Relaxed structures from a DFT study of the reaction Si-H + HCl → Si-Cl + H2 of one molecule with one Si-H bond in hydrogenated amorphous silicon carbonitride (SiCN:H) with 39% H (modelled as Si36N22C28H54)

They can include metastable forms, forms that only their symmetry keeps from distorting, and reference structures, such as a clean host or a free molecule. Many lattices were held, and may come from another functional. Learned potentials proposed many of the starting structures, and made any amorphous part.

A cell of the film after the reaction, with the volatile product taken out (28 C, 1 Cl, 53 H, 22 N and 36 Si atoms), relaxed in r2SCAN+rVV10:
140
Lattice="11.5693 0.2679 -0.4327 0.2692 11.4984 0.0281 -0.4302 0.0328 11.6362" pbc="T T T"
H 5.574 7.941 -0.004
C 7.832 11.09 0.007
Si 8.784 1.017 0.22
H 8.227 3.424 0.184
N 4.93 3.048 0.325
C 5.359 6.93 0.347
H 0.369 3.508 0.492
H 0.451 5.419 0.504
H 11.393 8.502 0.635
H 3.533 9.792 0.639
C 0.157 2.463 0.702
C 7.975 2.622 0.897
Si 3.38 3.726 0.879
Si 3.64 6.828 1.028
C 0.706 8.884 1.047
H 4.762 10.874 0.974
Si 1.738 1.554 1.114
H 10.991 2.751 1.071
H 6.087 6.687 1.129
Si 0.326 10.713 1.113
C 5.029 0.306 1.154
C 10.135 0.326 1.463
Si 6.246 3.122 1.486
Si 6.944 11.058 1.731
H 10.668 1.228 1.796
H 8.554 2.873 1.805
N 1.756 11.464 1.766
H 6.424 4.545 1.879
C 3.314 5.235 1.904
C 2.875 2.446 2.198
H 4.022 8.954 2.243
H 11.52 6.901 2.348
C 3.425 8.055 2.436
Si 4.282 1.282 2.529
H 4.232 5.084 2.501
Si 1.615 8.472 2.639
N 6.238 9.813 2.766
N 7.76 0.395 2.874
N 5.69 2.246 2.903
H 6.809 9.004 3.012
Si 9.657 11.291 3.144
H 9.607 9.803 3.217
C 0.866 6.918 3.309
Si 2.074 5.505 3.364
Si 2.085 11.354 3.446
H 5.586 6.774 3.605
N 1.414 9.804 3.743
C 3.619 0.107 3.836
Si 2.056 2.679 3.835
N 1.103 4.127 3.835
Si 6.847 1.456 3.915
Si 4.255 7.344 3.983
N 1.009 1.283 4.061
H 7.276 3.633 4.202
Si 5.31 10.397 4.171
H 0.59 7.051 4.365
N 7.698 2.782 4.574
H 10.727 5.733 4.605
N 3.292 5.939 4.588
H 1.128 9.523 4.668
N 10.514 11.74 4.713
Si 11.347 1.599 4.824
N 10.469 3.099 4.836
H 5.408 4.441 4.901
C 5.885 0.394 5.086
C 4.716 8.824 5.108
Si -0.054 4.231 5.17
H 9.544 8.649 5.187
Si 4.138 1.085 5.394
C 3.196 2.794 5.369
Si 4.026 4.558 5.434
H 8.56 5.618 5.491
Si 8.93 3.15 5.708
H 3.844 9.132 5.704
H 5.482 8.487 5.825
H 8.338 9.765 5.845
H 6.485 0.233 5.99
C 9.331 9.331 6.017
H 0.796 8.537 6.25
H 1.529 10.159 6.157
Si 10.649 10.645 6.153
C 8.647 4.892 6.306
N 0.902 4.227 6.616
N 0.714 1.463 6.724
C 0.791 9.544 6.693
Si 1.877 2.8 6.801
H 1.451 5.078 6.753
N 3.812 0.317 6.893
H 7.712 4.922 6.879
H 9.287 8.733 6.934
H 9.456 5.22 6.969
H 4.558 10.915 6.978
N 8.512 2.121 7.098
N 4.034 4.968 7.111
H 7.549 2.457 7.247
H 4.165 5.941 7.37
C 10.621 11.521 7.841
H 5.472 2.936 7.91
H 7.241 10.97 7.861
H 2.89 8.673 8.249
Si 0.318 0.861 8.281
Si 8.807 0.953 8.338
Si 4.288 3.76 8.32
Si 1.668 9.529 8.342
Si 3.28 0.815 8.434
C 2.786 2.646 8.415
H 0.74 6.111 8.649
N 7.749 11.363 8.65
H 11.252 5.037 8.694
C 2.041 11.292 8.828
H 10.851 6.716 9.142
H 9.271 8.639 9.102
H 5.559 1.163 9.257
C 0.098 5.73 9.449
Si 10.907 10.378 9.364
N 0.162 2.191 9.458
Cl 6.306 8.896 9.484
H 4.614 4.432 9.594
N 0.615 8.908 9.607
C 4.652 0.756 9.709
C 9.404 9.386 9.899
H 5.139 11.195 9.93
Si 1.758 2.719 9.986
H 8.492 2.671 10.012
Si 7.797 10.273 10.019
C 8.976 1.686 10.101
Si 10.777 1.853 10.372
H 3.573 9.479 10.592
Si 1.897 11.288 10.658
H 9.653 8.824 10.804
Si 1.032 5.557 11.038
C 0.032 11.311 11.018
N 1.974 4.094 11.055
H 5.081 6.273 11.145
C 2.289 1.404 11.192
Si 1.359 8.54 11.173
H 6.577 11.681 11.175
C 2.744 9.75 11.257
Si 4.126 1.436 11.369
N 1.993 6.951 11.383

A cell of the film with the gas or its products, at a minimum along the reaction's path (28 C, 1 Cl, 55 H, 22 N and 36 Si atoms), relaxed in r2SCAN+rVV10:
142
Lattice="11.5693 0.2679 -0.4327 0.2692 11.4984 0.0281 -0.4302 0.0328 11.6362" pbc="T T T"
H 5.522 7.906 -0.169
C 7.867 11.173 0.108
Si 8.805 1.081 0.304
H 8.253 3.495 0.274
C 5.354 6.944 0.326
N 4.936 3.036 0.362
H 0.386 3.517 0.536
H 0.458 5.412 0.541
C 0.167 2.473 0.746
H 11.383 8.515 0.692
H 3.537 9.786 0.668
Si 3.388 3.728 0.911
C 7.999 2.686 0.978
Si 3.644 6.838 1.047
H 11 2.766 1.115
H 6.103 6.839 1.119
C 0.698 8.894 1.098
H 4.762 10.87 1.054
C 5.024 0.309 1.209
Si 1.743 1.558 1.156
Si 0.321 10.728 1.168
C 10.152 0.365 1.536
Si 6.246 3.143 1.533
Si 6.958 11.095 1.79
N 1.763 11.468 1.809
H 10.709 1.245 1.886
H 8.555 2.941 1.899
H 6.38 4.575 1.915
C 3.325 5.245 1.928
C 2.876 2.456 2.238
H 4.028 8.96 2.279
H 11.529 6.904 2.388
H 4.241 5.096 2.526
C 3.43 8.059 2.461
Si 4.283 1.298 2.575
Si 1.62 8.476 2.68
N 6.259 9.832 2.81
N 7.764 0.426 2.944
N 5.69 2.263 2.95
H 6.853 9.047 3.079
Si 9.655 11.316 3.2
C 0.875 6.921 3.349
H 9.602 9.827 3.259
Si 2.082 5.507 3.399
Si 2.087 11.359 3.49
H 5.593 6.772 3.626
N 1.426 9.805 3.79
C 3.619 0.114 3.874
Si 2.05 2.68 3.873
N 1.105 4.133 3.88
Si 6.842 1.48 3.976
Si 4.263 7.34 4.008
N 1.001 1.285 4.104
Si 5.311 10.406 4.204
H 7.268 3.658 4.273
H 0.601 7.049 4.406
N 7.687 2.805 4.642
N 3.303 5.931 4.62
H 10.739 5.744 4.667
H 1.103 9.529 4.704
N 10.505 11.753 4.77
Si 11.343 1.605 4.873
N 10.467 3.109 4.894
H 5.407 4.423 4.904
C 5.877 0.405 5.136
C 4.722 8.827 5.12
Si -0.048 4.237 5.222
H 9.473 8.684 5.238
Si 4.128 1.078 5.437
C 3.189 2.783 5.405
Si 4.033 4.536 5.458
H 8.552 5.625 5.54
H 3.857 9.124 5.733
Si 8.926 3.161 5.772
H 5.497 8.487 5.821
H 8.288 9.818 5.904
H 6.475 0.24 6.041
C 9.273 9.366 6.071
H 1.483 10.141 6.198
Si 10.609 10.662 6.21
H 0.732 8.527 6.302
C 8.642 4.907 6.362
N 0.916 4.225 6.664
C 0.741 9.536 6.738
N 0.71 1.459 6.771
Si 1.88 2.79 6.843
H 1.481 5.068 6.792
N 3.791 0.29 6.927
H 7.704 4.934 6.932
H 9.445 5.25 7.024
H 9.222 8.768 6.988
H 4.553 10.896 6.998
N 4.06 4.912 7.137
N 8.498 2.125 7.155
H 7.528 2.45 7.284
H 4.379 5.843 7.393
H 5.477 2.838 7.919
C 10.6 11.531 7.9
H 7.202 10.986 7.955
Si 0.302 0.865 8.327
Si 4.319 3.697 8.334
H 2.81 8.652 8.276
Si 8.781 0.962 8.409
Cl 5.408 7.641 8.396
H 4.181 8.101 8.395
Si 1.596 9.541 8.389
Si 3.271 0.785 8.475
C 2.794 2.618 8.453
H 11.232 5.033 8.742
H 0.727 6.092 8.679
N 7.73 11.371 8.736
C 2.02 11.28 8.871
H 10.85 6.72 9.184
H 9.217 8.667 9.166
H 5.55 1.106 9.299
Si 10.871 10.385 9.428
N 0.168 2.192 9.502
C 0.088 5.725 9.488
H 4.682 4.361 9.603
N 0.58 8.909 9.662
C 4.641 0.706 9.755
Si 1.768 2.715 10.024
H 6.63 9.358 9.952
C 9.373 9.401 9.973
H 5.137 11.148 9.997
H 8.505 2.713 10.067
Si 7.758 10.292 10.138
C 8.974 1.721 10.162
Si 10.777 1.867 10.419
H 3.551 9.481 10.616
Si 1.882 11.289 10.704
H 9.641 8.819 10.86
N 1.986 4.096 11.083
Si 1.033 5.554 11.07
C 0.019 11.319 11.07
H 6.342 0.249 11.229
C 2.289 1.4 11.232
H 5.089 6.184 11.224
Si 1.339 8.542 11.221
C 2.73 9.749 11.291
Si 4.126 1.419 11.414
N 1.984 6.956 11.412

A cell of the film with the gas or its products, at a minimum along the reaction's path (28 C, 1 Cl, 55 H, 22 N and 36 Si atoms), relaxed in r2SCAN+rVV10:
142
Lattice="11.5693 0.2679 -0.4327 0.2692 11.4984 0.0281 -0.4302 0.0328 11.6362" pbc="T T T"
C 7.802 11.139 0.077
Si 8.746 1.054 0.282
H 8.207 3.467 0.259
C 5.299 6.947 0.275
N 4.891 3.053 0.358
H 0.329 3.53 0.538
H 0.404 5.43 0.552
C 0.115 2.485 0.748
H 11.346 8.527 0.686
H 3.492 9.807 0.665
Si 3.345 3.743 0.913
C 7.946 2.659 0.961
Si 3.604 6.855 1.04
H 6.079 6.87 1.04
H 4.71 10.887 1.045
H 10.949 2.776 1.117
C 0.661 8.908 1.091
C 4.979 0.321 1.204
Si 1.696 1.575 1.158
Si 0.279 10.738 1.161
C 10.099 0.358 1.521
Si 6.208 3.146 1.522
Si 6.907 11.088 1.778
N 1.715 11.485 1.81
H 10.64 1.254 1.859
H 8.508 2.904 1.881
H 6.359 4.578 1.901
C 3.291 5.262 1.926
C 2.835 2.47 2.239
H 3.996 8.978 2.271
H 11.495 6.923 2.386
H 4.209 5.114 2.523
C 3.399 8.076 2.456
Si 4.242 1.309 2.573
Si 1.586 8.494 2.673
N 6.204 9.838 2.814
N 7.717 0.419 2.93
N 5.65 2.274 2.944
H 6.796 9.049 3.078
Si 9.613 11.32 3.194
C 0.843 6.939 3.345
H 9.567 9.832 3.266
Si 2.048 5.526 3.396
Si 2.046 11.376 3.49
H 5.562 6.797 3.628
N 1.392 9.819 3.788
C 3.58 0.131 3.878
Si 2.016 2.7 3.877
N 1.071 4.152 3.875
Si 6.802 1.481 3.963
Si 4.229 7.361 4.005
N 0.968 1.305 4.107
H 7.251 3.652 4.239
Si 5.27 10.421 4.213
H 0.569 7.071 4.402
N 7.657 2.8 4.627
H 10.698 5.764 4.647
N 3.27 5.954 4.617
N 10.194 0.275 4.734
H 1.117 9.53 4.714
Si 11.303 1.626 4.869
N 10.429 3.131 4.882
H 5.379 4.451 4.945
C 5.839 0.419 5.135
C 4.675 8.84 5.139
Si -0.088 4.258 5.211
H 9.472 8.68 5.237
Si 4.092 1.104 5.437
C 3.157 2.814 5.412
H 8.469 5.622 5.443
Si 3.996 4.573 5.471
H 3.797 9.135 5.731
Si 8.887 3.18 5.756
H 5.44 8.501 5.856
H 8.271 9.808 5.886
H 6.442 0.261 6.037
C 9.259 9.368 6.062
H 1.456 10.187 6.201
Si 10.584 10.676 6.201
C 8.583 4.941 6.295
H 0.722 8.563 6.287
N 0.87 4.254 6.658
C 0.721 9.568 6.735
N 0.665 1.49 6.771
Si 1.836 2.819 6.845
H 1.438 5.097 6.772
N 3.743 0.328 6.927
H 7.657 4.984 6.881
H 9.396 5.33 6.92
H 9.21 8.779 6.984
H 4.44 10.9 6.988
N 8.479 2.189 7.179
N 4.001 4.979 7.151
H 7.547 2.585 7.372
H 4.145 5.951 7.41
H 7.108 11.066 7.933
C 10.559 11.55 7.888
H 5.438 2.95 7.975
Si 0.259 0.885 8.325
H 2.818 8.692 8.279
Si 8.742 0.978 8.396
Si 4.249 3.775 8.366
Si 1.598 9.549 8.382
Si 3.226 0.821 8.475
C 2.746 2.658 8.459
H 0.664 6.054 8.673
N 7.686 11.385 8.706
H 11.138 5.052 8.786
C 1.98 11.309 8.868
H 10.83 6.782 9.189
H 9.198 8.661 9.154
H 5.506 1.152 9.301
Si 10.835 10.399 9.412
N 0.115 2.214 9.505
H 9.005 5.451 9.506
C 0.027 5.74 9.504
H 4.558 4.457 9.637
N 0.549 8.929 9.649
C 4.599 0.741 9.75
H 6.585 9.327 9.821
C 9.333 9.412 9.948
Si 1.715 2.734 10.028
Cl 7.873 5.745 10.037
H 5.095 11.18 9.977
H 8.439 2.699 10.071
Si 7.703 10.279 10.084
C 8.926 1.715 10.156
Si 10.727 1.876 10.419
H 3.508 9.502 10.611
Si 1.839 11.308 10.698
H 9.588 8.845 10.849
N 1.932 4.113 11.092
Si 0.984 5.57 11.085
C -0.023 11.332 11.064
H 6.278 0.229 11.213
C 2.242 1.419 11.233
H 5.005 6.159 11.197
Si 1.298 8.562 11.21
C 2.688 9.768 11.288
Si 4.079 1.437 11.411
N 1.935 6.971 11.415
H 5.014 7.924 11.375

A cell of the film with the gas or its products, at a minimum along the reaction's path (28 C, 1 Cl, 55 H, 22 N and 36 Si atoms), relaxed in r2SCAN+rVV10:
142
Lattice="11.5693 0.2679 -0.4327 0.2692 11.4984 0.0281 -0.4302 0.0328 11.6362" pbc="T T T"
C 7.93 11.145 0.085
Si 8.872 1.06 0.291
H 8.329 3.475 0.263
C 5.413 6.956 0.265
N 5.02 3.048 0.371
H 0.439 3.527 0.564
H 11.46 8.527 0.72
H 3.533 9.842 0.736
C 0.235 2.479 0.763
H 0.672 5.392 0.829
Si 3.479 3.738 0.935
C 8.073 2.668 0.969
Si 3.727 6.853 1.043
H 6.195 6.911 1.03
H 11.07 2.76 1.134
C 0.776 8.906 1.111
H 4.843 10.879 1.054
C 5.107 0.317 1.215
Si 1.82 1.577 1.173
Si 0.399 10.738 1.177
C 10.221 0.362 1.532
Si 6.333 3.146 1.536
Si 7.038 11.092 1.786
N 1.831 11.489 1.827
H 10.765 1.253 1.872
H 8.639 2.917 1.885
H 6.485 4.578 1.915
C 3.429 5.262 1.942
C 2.962 2.467 2.255
H 4.129 8.97 2.277
H 4.354 5.128 2.532
C 3.53 8.071 2.463
Si 4.37 1.305 2.584
Si 1.718 8.493 2.688
N 6.341 9.84 2.818
N 7.844 0.428 2.939
H 0.053 6.662 2.876
N 5.775 2.273 2.955
H 6.932 9.052 3.086
Si 9.738 11.327 3.206
H 9.693 9.839 3.282
Si 2.186 5.526 3.412
C 0.983 6.943 3.38
Si 2.177 11.377 3.502
H 5.697 6.786 3.622
N 1.529 9.819 3.803
C 3.71 0.129 3.888
Si 2.149 2.7 3.895
N 1.205 4.153 3.894
Si 6.929 1.486 3.975
Si 4.369 7.356 4.009
N 1.1 1.305 4.125
Si 5.405 10.421 4.217
H 7.373 3.662 4.251
H 0.737 7.082 4.443
N 7.787 2.809 4.629
H 10.82 5.758 4.644
N 3.41 5.952 4.631
N 10.321 0.286 4.743
H 1.35 9.512 4.746
N 10.559 3.136 4.9
H 5.514 4.438 4.957
C 5.967 0.423 5.147
C 4.816 8.841 5.126
Si 0.044 4.262 5.227
Si -0.136 1.364 5.316
H 9.564 8.683 5.279
Si 4.217 1.1 5.449
C 3.287 2.813 5.428
Si 4.133 4.571 5.485
H 8.638 5.638 5.502
H 3.931 9.131 5.708
Si 9.013 3.18 5.767
H 8.392 9.913 5.781
H 5.565 8.507 5.862
H 6.566 0.257 6.05
C 9.335 9.423 6.053
H 1.564 10.281 6.234
Si 10.698 10.691 6.208
C 8.699 4.928 6.335
H 0.889 8.625 6.255
H 11.03 7.045 6.467
N 1 4.266 6.679
C 0.854 9.608 6.737
N 0.79 1.499 6.79
H 1.565 5.113 6.789
N 3.846 0.321 6.933
Si 1.966 2.826 6.863
H 7.738 4.959 6.865
H 9.473 5.282 7.025
H 11.377 7.383 7.03
H 9.18 8.89 6.995
H 4.478 10.866 6.984
N 8.587 2.157 7.163
N 4.144 4.975 7.161
H 7.627 2.504 7.308
H 4.131 5.953 7.431
H 7.237 11.058 7.942
C 10.686 11.553 7.902
H 5.556 2.943 7.97
Si 0.385 0.892 8.341
Cl 3.385 8.359 8.258
Si 8.864 0.978 8.405
Si 4.377 3.775 8.377
Si 1.684 9.578 8.396
Si 3.354 0.822 8.486
C 2.872 2.658 8.479
N 7.812 11.382 8.716
H 0.379 5.433 8.842
C 2.108 11.305 8.889
H 9.326 8.658 9.16
H 5.633 1.146 9.313
H 10.938 6.824 9.338
Si 10.952 10.402 9.425
N 0.247 2.207 9.525
H 10.725 5.063 9.497
H 4.698 4.447 9.651
N 0.67 8.924 9.653
C 4.724 0.737 9.762
C -0.107 5.597 9.808
H 6.71 9.326 9.837
C 9.456 9.407 9.957
H 5.216 11.174 9.983
Si 1.842 2.737 10.051
H 8.573 2.71 10.074
Si 7.827 10.28 10.095
C 9.051 1.722 10.162
Si 10.851 1.875 10.432
H 3.651 9.516 10.714
Si 1.96 11.306 10.721
H 9.717 8.843 10.858
N 2.054 4.104 11.129
C 0.096 11.328 11.078
H 6.405 0.231 11.22
C 2.368 1.414 11.25
Si 1.075 5.539 11.226
H 5.135 6.159 11.201
Si 1.416 8.551 11.229
H 5.106 7.924 11.345
C 2.793 9.772 11.34
Si 4.205 1.432 11.424
N 2.037 6.959 11.434

A cell of the film after the reaction, with the volatile product taken out (28 C, 1 Cl, 53 H, 22 N and 36 Si atoms), relaxed in r2SCAN+rVV10:
140
Lattice="11.5693 0.2679 -0.4327 0.2692 11.4984 0.0281 -0.4302 0.0328 11.6362" pbc="T T T"
C 7.923 11.145 0.097
Si 8.863 1.062 0.301
H 8.315 3.474 0.269
C 5.41 6.959 0.302
N 5.007 3.055 0.381
H 0.445 3.533 0.556
H 0.515 5.423 0.572
H 11.451 8.53 0.723
C 0.232 2.488 0.768
H 3.523 9.86 0.762
Si 3.461 3.745 0.935
C 8.06 2.669 0.977
H 11.066 2.779 1.137
Si 3.717 6.855 1.068
H 6.187 6.905 1.071
C 0.766 8.911 1.125
H 4.838 10.884 1.057
C 5.099 0.322 1.223
Si 1.811 1.579 1.182
Si 0.392 10.742 1.19
C 10.214 0.368 1.544
Si 6.32 3.148 1.547
Si 7.028 11.094 1.796
N 1.826 11.492 1.837
H 10.756 1.262 1.883
H 8.628 2.921 1.892
H 6.471 4.58 1.927
C 3.407 5.261 1.953
C 2.952 2.471 2.262
H 4.112 8.973 2.297
H 11.609 6.919 2.42
H 4.325 5.111 2.549
C 3.511 8.075 2.484
Si 4.359 1.307 2.593
Si 1.698 8.492 2.705
N 6.328 9.84 2.823
N 7.836 0.426 2.95
N 5.766 2.273 2.966
H 6.917 9.048 3.087
Si 9.73 11.323 3.214
H 9.684 9.835 3.278
Si 2.166 5.524 3.424
C 0.958 6.937 3.377
Si 2.163 11.376 3.514
H 5.675 6.784 3.633
N 1.504 9.821 3.814
C 3.698 0.126 3.895
Si 2.135 2.699 3.901
N 1.188 4.15 3.904
Si 6.92 1.484 3.986
Si 4.35 7.357 4.026
N 1.086 1.304 4.133
Si 5.394 10.418 4.224
H 7.362 3.659 4.267
H 0.687 7.066 4.435
N 7.774 2.806 4.646
N 3.388 5.952 4.643
H 10.815 5.757 4.679
H 1.182 9.546 4.728
N 10.319 0.264 4.757
N 10.547 3.123 4.909
H 5.495 4.442 4.96
C 4.805 8.841 5.14
C 5.958 0.417 5.153
Si 0.031 4.253 5.241
H 9.568 8.715 5.217
Si -0.146 1.353 5.328
C 3.277 2.807 5.433
Si 4.208 1.095 5.457
Si 4.114 4.569 5.493
H 8.587 5.611 5.498
H 3.92 9.135 5.719
Si 9.004 3.172 5.781
H 5.553 8.509 5.876
H 8.392 9.787 5.997
H 6.56 0.246 6.053
C 9.395 9.352 6.09
H 1.595 10.151 6.226
Si 10.707 10.671 6.226
C 8.701 4.924 6.344
H 0.844 8.538 6.341
N 0.99 4.242 6.686
N 0.786 1.48 6.796
H 1.544 5.091 6.817
C 0.848 9.552 6.766
N 3.842 0.316 6.942
Si 1.96 2.81 6.867
H 7.765 4.949 6.917
H 9.5 5.31 6.988
H 9.408 8.711 6.978
H 4.469 10.858 6.989
N 8.578 2.141 7.169
N 4.127 4.971 7.169
H 7.612 2.475 7.305
H 4.122 5.949 7.441
C 10.682 11.542 7.915
H 5.545 2.934 7.957
H 7.209 11.07 7.963
Cl 3.39 8.358 8.293
Si 0.379 0.883 8.35
Si 8.858 0.969 8.415
Si 4.37 3.766 8.378
Si 1.681 9.569 8.422
Si 3.35 0.815 8.495
C 2.867 2.648 8.482
H 0.795 6.091 8.71
N 7.804 11.376 8.728
H 11.273 5.059 8.786
C 2.103 11.3 8.902
H 10.925 6.756 9.21
H 9.321 8.664 9.171
H 5.626 1.151 9.323
Si 10.949 10.4 9.446
N 0.238 2.207 9.527
C 0.149 5.744 9.521
H 4.704 4.43 9.653
N 0.67 8.929 9.683
C 4.719 0.739 9.773
H 6.702 9.323 9.853
C 9.45 9.408 9.973
H 5.216 11.178 9.998
Si 1.836 2.736 10.051
H 8.563 2.705 10.078
Si 7.819 10.277 10.109
C 9.044 1.718 10.171
Si 10.844 1.879 10.441
H 3.651 9.523 10.745
Si 1.954 11.309 10.735
H 9.707 8.839 10.872
N 2.051 4.116 11.113
Si 1.094 5.572 11.104
C 0.09 11.334 11.091
H 6.398 0.232 11.231
H 5.134 6.167 11.233
C 2.36 1.421 11.257
Si 1.416 8.562 11.255
Si 4.197 1.439 11.433
H 5.108 7.931 11.391
C 2.79 9.783 11.365
N 2.042 6.971 11.453

A cell of the film after the reaction, with the volatile product taken out (28 C, 1 Cl, 53 H, 22 N and 36 Si atoms), relaxed in r2SCAN+rVV10:
140
Lattice="11.5693 0.2679 -0.4327 0.2692 11.4984 0.0281 -0.4302 0.0328 11.6362" pbc="T T T"
C 7.919 11.144 0.099
Si 8.859 1.061 0.304
H 8.309 3.474 0.271
C 5.406 6.954 0.305
N 5.002 3.055 0.384
H 0.474 5.427 0.486
H 0.446 3.534 0.556
H 11.45 8.53 0.729
C 0.23 2.49 0.77
H 3.52 9.862 0.768
Si 3.456 3.745 0.937
C 8.055 2.668 0.979
H 11.064 2.784 1.14
Si 3.713 6.852 1.073
H 6.185 6.898 1.073
C 0.763 8.912 1.131
H 4.836 10.884 1.06
C 5.097 0.322 1.226
Si 1.807 1.578 1.186
Si 0.386 10.743 1.193
C 10.209 0.368 1.547
Si 6.316 3.148 1.55
Si 7.025 11.092 1.799
N 1.819 11.491 1.842
H 10.75 1.262 1.886
H 8.623 2.92 1.894
H 6.468 4.58 1.931
C 3.404 5.258 1.958
C 2.948 2.47 2.264
H 4.11 8.971 2.301
H 11.612 6.916 2.411
C 3.51 8.072 2.488
Si 4.354 1.307 2.596
H 4.322 5.106 2.553
Si 1.697 8.492 2.707
N 6.325 9.839 2.827
N 7.832 0.426 2.953
N 5.761 2.273 2.969
H 6.912 9.046 3.089
Si 9.725 11.323 3.218
H 9.677 9.834 3.284
Si 2.164 5.523 3.428
C 0.956 6.935 3.376
Si 2.16 11.375 3.518
H 5.674 6.779 3.642
N 1.504 9.819 3.82
C 3.695 0.126 3.898
Si 2.132 2.698 3.904
N 1.185 4.149 3.905
Si 6.915 1.484 3.988
Si 4.348 7.354 4.03
N 1.083 1.303 4.137
Si 5.391 10.417 4.226
H 7.353 3.658 4.272
H 0.677 7.064 4.432
N 7.769 2.805 4.646
N 3.386 5.951 4.647
H 10.814 5.758 4.686
N 10.313 0.266 4.761
H 1.26 9.524 4.752
N 10.543 3.123 4.911
H 5.493 4.44 4.964
C 4.803 8.839 5.143
C 5.955 0.415 5.156
Si 0.027 4.252 5.242
H 9.616 8.673 5.247
Si -0.151 1.353 5.33
C 3.275 2.805 5.436
Si 4.206 1.094 5.46
Si 4.112 4.568 5.497
H 8.613 5.625 5.501
H 3.92 9.133 5.726
Si 8.999 3.174 5.781
H 5.554 8.507 5.878
H 8.4 9.773 5.917
H 6.558 0.247 6.056
C 9.397 9.347 6.082
H 1.589 10.168 6.24
Si 10.703 10.671 6.226
C 8.688 4.925 6.341
H 0.846 8.547 6.339
N 0.984 4.236 6.688
N 0.782 1.478 6.799
H 1.522 5.09 6.841
C 0.845 9.557 6.771
N 3.84 0.315 6.945
Si 1.957 2.808 6.869
H 7.734 4.957 6.882
H 9.469 5.292 7.016
H 9.363 8.745 6.996
H 4.476 10.861 6.995
N 8.58 2.153 7.18
N 4.131 4.97 7.173
H 7.628 2.513 7.34
H 4.116 5.947 7.446
C 10.677 11.541 7.917
H 5.54 2.929 7.954
H 7.207 11.071 7.965
Cl 3.382 8.353 8.297
Si 0.375 0.882 8.354
Si 8.855 0.971 8.418
Si 4.369 3.761 8.38
Si 1.677 9.568 8.428
Si 3.346 0.814 8.499
C 2.863 2.648 8.484
H 0.924 6.204 8.699
N 7.801 11.377 8.73
C 2.101 11.299 8.905
H -0.127 4.813 9.055
H 10.974 6.732 9.111
H 9.321 8.658 9.179
H 5.623 1.149 9.327
C 0.244 5.769 9.438
Si 10.944 10.401 9.45
N 0.236 2.206 9.531
H 4.706 4.421 9.656
N 0.666 8.931 9.69
C 4.716 0.739 9.776
H 6.699 9.322 9.853
C 9.447 9.407 9.977
H 5.211 11.177 10.002
Si 1.834 2.734 10.054
H 8.56 2.705 10.082
Si 7.816 10.277 10.111
C 9.041 1.719 10.175
Si 10.84 1.881 10.444
Si 1.95 11.309 10.738
H 3.649 9.522 10.752
H 9.705 8.843 10.879
N 2.05 4.116 11.112
Si 1.102 5.576 11.067
C 0.086 11.335 11.095
H 6.394 0.231 11.233
H 5.128 6.163 11.235
C 2.356 1.42 11.261
Si 1.413 8.563 11.261
Si 4.194 1.438 11.436
H 5.105 7.927 11.395
C 2.787 9.784 11.371
N 2.037 6.972 11.462
